Relaxed structures from a DFT study of PH3 adsorbed on Ge(100)-(2×1), with one H on each dimer atom

They can include metastable forms and reference structures, such as a clean host or a free molecule. Learned potentials proposed many of the starting structures, and made any amorphous part.

A slab (Ge56H27P), relaxed in r2SCAN+rVV10 with the first 32 atoms held:
84
Lattice="11.3135 0 0 0 11.3135 0 0 0 28" pbc="T T F"
H 3.677 0.849 5.007
H 9.331 0.846 5
H 4.808 1.98 5.007
H 10.467 1.982 5
H 0.846 3.674 5
H 6.505 3.677 5.007
H 1.982 4.811 5
H 7.637 4.808 5.007
H 3.674 6.503 5
H 9.334 6.505 5.007
H 4.811 7.639 5
H 10.465 7.637 5.007
H 0.849 9.334 5.007
H 6.503 9.331 5
H 1.98 10.465 5.007
H 7.639 10.467 5
Ge 2.828 0 5.937
Ge 8.485 0 5.937
Ge 0 2.828 5.937
Ge 5.657 2.828 5.937
Ge 2.828 5.657 5.937
Ge 8.485 5.657 5.937
Ge 0 8.485 5.937
Ge 5.657 8.485 5.937
Ge 1.414 1.414 7.352
Ge 7.071 1.414 7.352
Ge 4.243 4.243 7.352
Ge 9.899 4.243 7.352
Ge 1.414 7.071 7.352
Ge 7.071 7.071 7.352
Ge 4.243 9.899 7.352
Ge 9.899 9.899 7.352
Ge 11.29 0.022 8.758
Ge 8.507 2.805 8.758
Ge 2.806 2.85 8.757
Ge 0.022 5.635 8.758
Ge 5.635 5.678 8.758
Ge 2.85 8.463 8.758
Ge 8.463 8.508 8.758
Ge 5.68 11.292 8.758
Ge 4.243 1.414 10.082
Ge 7.07 4.241 10.083
Ge 9.899 7.072 10.083
Ge 1.413 9.899 10.083
Ge 9.898 1.413 10.255
Ge 1.412 4.241 10.253
Ge 4.243 7.071 10.253
Ge 7.074 9.902 10.255
Ge 2.828 0 11.442
Ge 5.657 2.827 11.446
Ge 8.486 5.656 11.442
Ge -0.001 8.485 11.446
Ge 8.486 0.002 11.722
Ge 11.312 2.827 11.714
Ge 2.827 5.655 11.709
Ge 5.659 8.487 11.708
Ge 1.497 1.33 13.001
Ge 6.987 1.499 13.012
Ge 4.321 4.16 12.999
Ge 9.815 4.326 13.001
Ge 7.154 6.991 12.995
Ge 1.332 7.15 12.998
Ge 9.985 9.815 13.011
Ge 4.163 9.982 12.995
Ge 5.119 0.531 14.262
Ge 3.357 2.298 14.26
Ge 7.945 3.375 14.26
Ge 6.18 5.135 14.254
Ge 10.784 6.185 14.26
Ge 9.017 7.948 14.261
Ge 2.307 9.008 14.253
Ge 0.547 10.773 14.26
H 8.645 0.155 15.556
H 5.486 0.146 15.705
H 2.979 2.675 15.703
H 8.319 3.021 15.71
H 5.804 5.513 15.697
H 11.161 5.808 15.703
H 8.632 8.315 15.704
H 2.685 8.632 15.697
H 0.192 11.146 15.71
P 8.929 0.458 16.916
H 7.554 0.553 17.257
H 9.006 10.4 17.28
